Relaxed structures from a DFT study of the reaction H2(g) + Cl* → H* + HCl(g) (exchange with a surface group; the two bonds swap partners) at a surface Ge atom next to Si on Cl-covered Si(001)-2×1

They can include metastable forms and reference structures, such as a clean host or a free molecule. Learned potentials proposed many of the starting structures, and made any amorphous part.

A slab (Cl16GeH34Si111), relaxed in r2SCAN+rVV10 with the first 64 atoms held:
162
Lattice="15.3748 0 0 0 15.3748 0 0 0 30" pbc="T T F"
H 1.922 0.789 6
H 5.766 0.789 6
H 9.609 0.789 6
H 13.453 0.789 6
H 1.922 3.055 6
H 5.766 3.055 6
H 9.609 3.055 6
H 13.453 3.055 6
H 1.922 4.633 6
H 5.766 4.633 6
H 9.609 4.633 6
H 13.453 4.633 6
H 1.922 6.899 6
H 5.766 6.899 6
H 9.609 6.899 6
H 13.453 6.899 6
H 1.922 8.476 6
H 5.766 8.476 6
H 9.609 8.476 6
H 13.453 8.476 6
H 1.922 10.742 6
H 5.766 10.742 6
H 9.609 10.742 6
H 13.453 10.742 6
H 1.922 12.32 6
H 5.766 12.32 6
H 9.609 12.32 6
H 13.453 12.32 6
H 1.922 14.586 6
H 5.766 14.586 6
H 9.609 14.586 6
H 13.453 14.586 6
Si 1.922 1.922 6.968
Si 5.766 1.922 6.968
Si 9.609 1.922 6.968
Si 13.453 1.922 6.968
Si 1.922 5.766 6.968
Si 5.766 5.766 6.968
Si 9.609 5.766 6.968
Si 13.453 5.766 6.968
Si 1.922 9.609 6.968
Si 5.766 9.609 6.968
Si 9.609 9.609 6.968
Si 13.453 9.609 6.968
Si 1.922 13.453 6.968
Si 5.766 13.453 6.968
Si 9.609 13.453 6.968
Si 13.453 13.453 6.968
Si 0 1.922 8.327
Si 3.844 1.922 8.327
Si 7.687 1.922 8.327
Si 11.531 1.922 8.327
Si 0 5.766 8.327
Si 3.844 5.766 8.327
Si 7.687 5.766 8.327
Si 11.531 5.766 8.327
Si 0 9.609 8.327
Si 3.844 9.609 8.327
Si 7.687 9.609 8.327
Si 11.531 9.609 8.327
Si 0 13.453 8.327
Si 3.844 13.453 8.327
Si 7.687 13.453 8.327
Si 11.531 13.453 8.327
Si 3.874 0 9.684
Si 7.657 0 9.685
Si 11.562 0.001 9.684
Si 15.344 0 9.685
Si 3.874 3.844 9.682
Si 7.658 3.843 9.685
Si 11.563 3.844 9.684
Si 15.346 3.844 9.684
Si 3.874 7.687 9.686
Si 7.656 7.687 9.686
Si 11.559 7.687 9.687
Si 15.343 7.688 9.686
Si 3.875 11.531 9.683
Si 7.658 11.531 9.686
Si 11.563 11.532 9.684
Si 15.346 11.532 9.684
Si 1.922 0 10.965
Si 9.611 0 10.964
Si 1.923 3.846 10.965
Si 9.612 3.843 10.965
Si 1.921 7.688 10.964
Si 9.606 7.687 10.971
Si 1.922 11.532 10.965
Si 9.612 11.531 10.965
Si 5.765 0 11.12
Si 13.453 0 11.119
Si 5.765 3.841 11.116
Si 13.455 3.842 11.118
Si 5.766 7.687 11.122
Si 13.451 7.688 11.121
Si 5.765 11.534 11.117
Si 13.455 11.534 11.117
Si 1.923 1.923 12.285
Si 9.61 1.921 12.288
Si 1.921 5.767 12.288
Si 9.608 5.762 12.292
Si 1.921 9.61 12.287
Si 9.607 9.612 12.291
Si 1.922 13.453 12.288
Si 9.611 13.453 12.287
Si 5.764 1.921 12.517
Si 13.454 1.922 12.515
Si 5.76 5.76 12.514
Si 13.453 5.762 12.514
Si 5.759 9.613 12.515
Si 13.454 9.613 12.514
Si 5.765 13.453 12.516
Si 13.453 13.454 12.516
Si 0.093 1.921 13.766
Si 3.75 1.923 13.769
Si 7.78 1.914 13.767
Si 11.439 1.922 13.769
Si 7.771 5.729 13.763
Si 0.091 5.766 13.768
Si 3.748 5.766 13.77
Si 11.443 5.759 13.771
Si 0.091 9.61 13.768
Si 3.748 9.609 13.77
Si 7.771 9.645 13.762
Si 11.441 9.616 13.77
Si 0.094 13.454 13.768
Si 3.751 13.453 13.769
Si 7.781 13.459 13.766
Si 11.44 13.453 13.768
Si 0.712 0 14.983
Si 3.132 0 14.983
Si 8.402 -0.001 14.982
Si 10.822 0 14.983
Si 0.71 3.843 14.981
Si 3.13 3.844 14.985
Si 8.399 3.826 14.987
Si 10.819 3.839 14.987
Si 0.713 7.688 14.982
Si 3.133 7.687 14.986
Ge 8.415 7.687 14.987
Si 10.875 7.688 14.993
Si 0.711 11.532 14.982
Si 3.131 11.532 14.985
Si 8.399 11.548 14.989
Si 10.819 11.536 14.988
Cl 0.013 0.001 16.919
Cl 3.832 0.001 16.917
Cl 11.521 0.004 16.917
Cl 0.003 3.843 16.914
Cl 3.831 3.846 16.919
Cl 7.695 3.828 16.919
Cl 11.518 3.84 16.923
Cl 0.022 7.687 16.92
Cl 3.828 7.687 16.921
Cl 11.589 7.686 16.918
Cl 0.003 11.535 16.914
Cl 3.837 11.534 16.918
Cl 7.693 11.542 16.92
Cl 11.521 11.534 16.922
Cl 7.7 15.373 16.916
Cl 7.679 7.686 17.023
H 5.989 9.611 22.372
H 5.287 9.85 22.385

A slab (Cl16GeH34Si111), relaxed in r2SCAN+rVV10 with the first 64 atoms held:
162
Lattice="15.3748 0 0 0 15.3748 0 0 0 30" pbc="T T F"
H 1.922 0.789 6
H 5.766 0.789 6
H 9.609 0.789 6
H 13.453 0.789 6
H 1.922 3.055 6
H 5.766 3.055 6
H 9.609 3.055 6
H 13.453 3.055 6
H 1.922 4.633 6
H 5.766 4.633 6
H 9.609 4.633 6
H 13.453 4.633 6
H 1.922 6.899 6
H 5.766 6.899 6
H 9.609 6.899 6
H 13.453 6.899 6
H 1.922 8.476 6
H 5.766 8.476 6
H 9.609 8.476 6
H 13.453 8.476 6
H 1.922 10.742 6
H 5.766 10.742 6
H 9.609 10.742 6
H 13.453 10.742 6
H 1.922 12.32 6
H 5.766 12.32 6
H 9.609 12.32 6
H 13.453 12.32 6
H 1.922 14.586 6
H 5.766 14.586 6
H 9.609 14.586 6
H 13.453 14.586 6
Si 1.922 1.922 6.968
Si 5.766 1.922 6.968
Si 9.609 1.922 6.968
Si 13.453 1.922 6.968
Si 1.922 5.766 6.968
Si 5.766 5.766 6.968
Si 9.609 5.766 6.968
Si 13.453 5.766 6.968
Si 1.922 9.609 6.968
Si 5.766 9.609 6.968
Si 9.609 9.609 6.968
Si 13.453 9.609 6.968
Si 1.922 13.453 6.968
Si 5.766 13.453 6.968
Si 9.609 13.453 6.968
Si 13.453 13.453 6.968
Si 0 1.922 8.327
Si 3.844 1.922 8.327
Si 7.687 1.922 8.327
Si 11.531 1.922 8.327
Si 0 5.766 8.327
Si 3.844 5.766 8.327
Si 7.687 5.766 8.327
Si 11.531 5.766 8.327
Si 0 9.609 8.327
Si 3.844 9.609 8.327
Si 7.687 9.609 8.327
Si 11.531 9.609 8.327
Si 0 13.453 8.327
Si 3.844 13.453 8.327
Si 7.687 13.453 8.327
Si 11.531 13.453 8.327
Si 3.874 0 9.684
Si 7.657 0 9.684
Si 11.562 0 9.684
Si 15.344 0 9.684
Si 3.873 3.843 9.683
Si 7.658 3.844 9.684
Si 11.563 3.843 9.683
Si 15.345 3.843 9.683
Si 3.875 7.687 9.685
Si 7.657 7.687 9.685
Si 11.559 7.687 9.687
Si 15.343 7.687 9.684
Si 3.873 11.532 9.683
Si 7.658 11.531 9.684
Si 11.563 11.531 9.683
Si 15.345 11.532 9.683
Si 1.922 0 10.964
Si 9.61 0 10.963
Si 1.922 3.843 10.964
Si 9.612 3.843 10.964
Si 1.921 7.687 10.964
Si 9.606 7.688 10.97
Si 1.922 11.531 10.964
Si 9.612 11.532 10.964
Si 5.765 0 11.119
Si 13.453 0 11.119
Si 5.764 3.841 11.116
Si 13.454 3.842 11.117
Si 5.767 7.687 11.121
Si 13.452 7.687 11.12
Si 5.764 11.534 11.116
Si 13.454 11.533 11.117
Si 1.922 1.921 12.286
Si 9.61 1.921 12.286
Si 1.921 5.765 12.286
Si 9.607 5.762 12.291
Si 1.921 9.609 12.287
Si 9.608 9.613 12.291
Si 1.922 13.453 12.287
Si 9.61 13.454 12.286
Si 5.765 1.921 12.516
Si 13.453 1.922 12.516
Si 5.76 5.761 12.514
Si 13.454 5.762 12.514
Si 5.76 9.613 12.514
Si 13.454 9.612 12.514
Si 5.765 13.454 12.516
Si 13.454 13.453 12.516
Si 0.093 1.921 13.767
Si 3.75 1.922 13.768
Si 7.781 1.916 13.766
Si 11.439 1.922 13.768
Si 7.771 5.729 13.762
Si 0.092 5.765 13.767
Si 3.748 5.765 13.768
Si 11.442 5.76 13.768
Si 0.092 9.609 13.768
Si 3.748 9.61 13.768
Si 7.771 9.646 13.762
Si 11.442 9.616 13.769
Si 0.093 13.453 13.768
Si 3.75 13.453 13.768
Si 7.78 13.459 13.766
Si 11.439 13.454 13.767
Si 0.712 0 14.981
Si 3.131 0 14.981
Si 8.401 0 14.98
Si 10.82 0 14.981
Si 0.712 3.843 14.98
Si 3.131 3.843 14.982
Si 8.4 3.827 14.988
Si 10.819 3.84 14.986
Si 0.713 7.687 14.98
Si 3.132 7.687 14.982
Ge 8.414 7.687 14.986
Si 10.874 7.688 14.992
Si 0.711 11.531 14.982
Si 3.131 11.532 14.982
Si 8.399 11.548 14.988
Si 10.819 11.535 14.985
Cl 0.008 -0.001 16.915
Cl 3.835 0 16.916
Cl 7.695 -0.001 16.914
Cl 11.524 0.001 16.915
Cl 0.008 3.84 16.916
Cl 3.833 3.844 16.917
Cl 7.695 3.832 16.92
Cl 11.526 3.846 16.918
Cl 0.014 7.683 16.916
Cl 3.833 7.688 16.915
Cl 11.587 7.686 16.917
Cl 0.007 11.53 16.916
Cl 3.834 11.532 16.917
Cl 7.694 11.542 16.919
Cl 11.524 11.534 16.919
Cl 7.68 7.687 17.022
H 13.726 5.661 19.031
H 13.183 5.968 19.435

A slab (Cl16GeH34Si111), relaxed in r2SCAN+rVV10 with the first 64 atoms held:
162
Lattice="15.3748 0 0 0 15.3748 0 0 0 30" pbc="T T F"
H 1.922 0.789 6
H 5.766 0.789 6
H 9.609 0.789 6
H 13.453 0.789 6
H 1.922 3.055 6
H 5.766 3.055 6
H 9.609 3.055 6
H 13.453 3.055 6
H 1.922 4.633 6
H 5.766 4.633 6
H 9.609 4.633 6
H 13.453 4.633 6
H 1.922 6.899 6
H 5.766 6.899 6
H 9.609 6.899 6
H 13.453 6.899 6
H 1.922 8.476 6
H 5.766 8.476 6
H 9.609 8.476 6
H 13.453 8.476 6
H 1.922 10.742 6
H 5.766 10.742 6
H 9.609 10.742 6
H 13.453 10.742 6
H 1.922 12.32 6
H 5.766 12.32 6
H 9.609 12.32 6
H 13.453 12.32 6
H 1.922 14.586 6
H 5.766 14.586 6
H 9.609 14.586 6
H 13.453 14.586 6
Si 1.922 1.922 6.968
Si 5.766 1.922 6.968
Si 9.609 1.922 6.968
Si 13.453 1.922 6.968
Si 1.922 5.766 6.968
Si 5.766 5.766 6.968
Si 9.609 5.766 6.968
Si 13.453 5.766 6.968
Si 1.922 9.609 6.968
Si 5.766 9.609 6.968
Si 9.609 9.609 6.968
Si 13.453 9.609 6.968
Si 1.922 13.453 6.968
Si 5.766 13.453 6.968
Si 9.609 13.453 6.968
Si 13.453 13.453 6.968
Si 0 1.922 8.327
Si 3.844 1.922 8.327
Si 7.687 1.922 8.327
Si 11.531 1.922 8.327
Si 0 5.766 8.327
Si 3.844 5.766 8.327
Si 7.687 5.766 8.327
Si 11.531 5.766 8.327
Si 0 9.609 8.327
Si 3.844 9.609 8.327
Si 7.687 9.609 8.327
Si 11.531 9.609 8.327
Si 0 13.453 8.327
Si 3.844 13.453 8.327
Si 7.687 13.453 8.327
Si 11.531 13.453 8.327
Si 3.873 -0.001 9.683
Si 7.657 0 9.684
Si 11.562 -0.001 9.684
Si 15.344 0 9.684
Si 3.872 3.843 9.683
Si 7.657 3.844 9.685
Si 11.563 3.843 9.683
Si 15.344 3.843 9.683
Si 3.874 7.687 9.684
Si 7.657 7.688 9.685
Si 11.559 7.687 9.686
Si 15.342 7.687 9.685
Si 3.872 11.531 9.683
Si 7.657 11.531 9.684
Si 11.563 11.53 9.683
Si 15.344 11.53 9.683
Si 1.921 0 10.964
Si 9.61 -0.001 10.963
Si 1.921 3.843 10.963
Si 9.612 3.843 10.965
Si 1.92 7.688 10.964
Si 9.607 7.687 10.97
Si 1.921 11.531 10.963
Si 9.612 11.531 10.963
Si 5.764 0 11.118
Si 13.452 -0.001 11.12
Si 5.762 3.841 11.116
Si 13.453 3.842 11.117
Si 5.766 7.687 11.119
Si 13.45 7.687 11.121
Si 5.762 11.534 11.115
Si 13.453 11.531 11.118
Si 1.921 1.922 12.287
Si 9.609 1.92 12.285
Si 1.92 5.765 12.284
Si 9.608 5.762 12.293
Si 1.92 9.61 12.286
Si 9.609 9.612 12.291
Si 1.921 13.453 12.286
Si 9.61 13.453 12.286
Si 5.763 1.921 12.517
Si 13.451 1.921 12.517
Si 5.756 5.761 12.512
Si 13.453 5.762 12.514
Si 5.756 9.613 12.51
Si 13.452 9.611 12.516
Si 5.763 13.455 12.515
Si 13.452 13.452 12.518
Si 0.092 1.921 13.767
Si 3.749 1.921 13.769
Si 7.78 1.914 13.765
Si 11.437 1.921 13.767
Si 7.769 5.725 13.759
Si 0.092 5.764 13.765
Si 3.746 5.765 13.767
Si 11.441 5.761 13.773
Si 0.092 9.609 13.769
Si 3.746 9.609 13.767
Si 7.769 9.645 13.756
Si 11.441 9.615 13.774
Si 0.092 13.452 13.768
Si 3.749 13.452 13.769
Si 7.779 13.461 13.761
Si 11.436 13.451 13.772
Si 0.71 0 14.982
Si 8.398 -0.002 14.979
Si 10.816 0 14.981
Si 0.709 3.843 14.979
Si 3.129 3.843 14.981
Si 8.399 3.825 14.987
Si 10.818 3.839 14.985
Si 0.714 7.686 14.979
Si 3.132 7.686 14.982
Ge 8.408 7.685 14.979
Si 10.866 7.687 14.996
Si 0.713 11.53 14.982
Si 3.132 11.529 14.985
Si 8.391 11.547 14.983
Si 10.809 11.534 14.99
Si 3.13 15.373 14.982
Cl 0.005 0.002 16.916
Cl 3.832 0.001 16.917
Cl 11.517 0.002 16.916
Cl 0.003 3.842 16.913
Cl 3.83 3.842 16.916
Cl 7.695 3.833 16.919
Cl 11.524 3.84 16.918
Cl 0.014 7.688 16.914
Cl 3.839 7.692 16.913
Cl 11.554 7.694 16.932
Cl 0.004 11.529 16.915
Cl 3.841 11.522 16.917
Cl 7.674 11.545 16.909
Cl 11.486 11.53 16.935
Cl 7.69 15.369 16.911
Cl 7.665 7.679 17.01
H 8.444 9.697 19.417
H 7.98 9.634 19.992

A slab (Cl15GeH33Si111), relaxed in r2SCAN+rVV10 with the first 64 atoms held:
160
Lattice="15.3748 0 0 0 15.3748 0 0 0 30" pbc="T T F"
H 1.922 0.789 6
H 5.766 0.789 6
H 9.609 0.789 6
H 13.453 0.789 6
H 1.922 3.055 6
H 5.766 3.055 6
H 9.609 3.055 6
H 13.453 3.055 6
H 1.922 4.633 6
H 5.766 4.633 6
H 9.609 4.633 6
H 13.453 4.633 6
H 1.922 6.899 6
H 5.766 6.899 6
H 9.609 6.899 6
H 13.453 6.899 6
H 1.922 8.476 6
H 5.766 8.476 6
H 9.609 8.476 6
H 13.453 8.476 6
H 1.922 10.742 6
H 5.766 10.742 6
H 9.609 10.742 6
H 13.453 10.742 6
H 1.922 12.32 6
H 5.766 12.32 6
H 9.609 12.32 6
H 13.453 12.32 6
H 1.922 14.586 6
H 5.766 14.586 6
H 9.609 14.586 6
H 13.453 14.586 6
Si 1.922 1.922 6.968
Si 5.766 1.922 6.968
Si 9.609 1.922 6.968
Si 13.453 1.922 6.968
Si 1.922 5.766 6.968
Si 5.766 5.766 6.968
Si 9.609 5.766 6.968
Si 13.453 5.766 6.968
Si 1.922 9.609 6.968
Si 5.766 9.609 6.968
Si 9.609 9.609 6.968
Si 13.453 9.609 6.968
Si 1.922 13.453 6.968
Si 5.766 13.453 6.968
Si 9.609 13.453 6.968
Si 13.453 13.453 6.968
Si 0 1.922 8.327
Si 3.844 1.922 8.327
Si 7.687 1.922 8.327
Si 11.531 1.922 8.327
Si 0 5.766 8.327
Si 3.844 5.766 8.327
Si 7.687 5.766 8.327
Si 11.531 5.766 8.327
Si 0 9.609 8.327
Si 3.844 9.609 8.327
Si 7.687 9.609 8.327
Si 11.531 9.609 8.327
Si 0 13.453 8.327
Si 3.844 13.453 8.327
Si 7.687 13.453 8.327
Si 11.531 13.453 8.327
Si 3.874 0 9.684
Si 7.656 0 9.684
Si 11.56 0 9.685
Si 15.343 0 9.684
Si 3.875 3.844 9.684
Si 7.659 3.843 9.683
Si 11.563 3.843 9.684
Si 15.344 3.844 9.684
Si 3.874 7.687 9.684
Si 7.657 7.687 9.684
Si 11.561 7.687 9.685
Si 15.343 7.687 9.684
Si 3.875 11.531 9.684
Si 7.659 11.532 9.683
Si 11.563 11.532 9.684
Si 15.344 11.531 9.684
Si 1.921 0 10.963
Si 9.607 0 10.967
Si 1.921 3.844 10.963
Si 9.611 3.843 10.963
Si 1.921 7.687 10.963
Si 9.609 7.687 10.965
Si 1.921 11.532 10.964
Si 9.611 11.532 10.963
Si 5.765 0 11.119
Si 13.452 0 11.119
Si 5.767 3.842 11.117
Si 13.453 3.845 11.121
Si 5.766 7.687 11.119
Si 13.452 7.687 11.12
Si 5.767 11.532 11.117
Si 13.453 11.53 11.121
Si 1.921 1.922 12.286
Si 9.607 1.923 12.289
Si 1.92 5.766 12.286
Si 9.606 5.763 12.284
Si 1.919 9.609 12.285
Si 9.606 9.612 12.284
Si 1.921 13.453 12.286
Si 9.606 13.452 12.289
Si 5.765 1.921 12.516
Si 13.452 1.922 12.516
Si 5.77 5.764 12.514
Si 13.451 5.767 12.52
Si 5.769 9.611 12.514
Si 13.451 9.608 12.52
Si 5.765 13.453 12.516
Si 13.452 13.453 12.516
Si 0.092 1.921 13.767
Si 3.75 1.921 13.766
Si 7.777 1.918 13.772
Si 11.437 1.922 13.768
Si 0.093 5.768 13.771
Si 3.753 5.762 13.76
Si 7.783 5.758 13.763
Si 11.433 5.766 13.768
Si 0.093 9.607 13.771
Si 3.753 9.613 13.76
Si 7.783 9.617 13.764
Si 11.433 9.609 13.768
Si 0.092 13.453 13.767
Si 3.75 13.453 13.767
Si 7.777 13.456 13.772
Si 11.437 13.453 13.768
Si 0.712 0 14.981
Si 3.131 0 14.98
Si 8.4 0 14.983
Si 10.82 0 14.981
Si 0.711 3.843 14.98
Si 3.131 3.844 14.979
Si 8.396 3.843 14.976
Si 10.815 3.842 14.98
Si 0.725 7.687 14.986
Si 3.146 7.687 14.97
Ge 8.386 7.687 15.045
Si 10.835 7.687 14.994
Si 0.711 11.531 14.98
Si 3.131 11.531 14.979
Si 8.396 11.532 14.976
Si 10.816 11.532 14.98
H 7.85 7.686 16.477
Cl 0.009 0 16.916
Cl 3.836 0.001 16.915
Cl 7.7 0 16.92
Cl 11.525 0 16.915
Cl 0.008 3.842 16.915
Cl 3.833 3.845 16.914
Cl 11.515 3.844 16.917
Cl 7.695 3.893 16.915
Cl 0.046 7.687 16.93
Cl 3.894 7.688 16.891
Cl 11.614 7.688 16.904
Cl 0.009 11.531 16.916
Cl 3.832 11.53 16.915
Cl 7.696 11.482 16.915
Cl 11.517 11.532 16.917
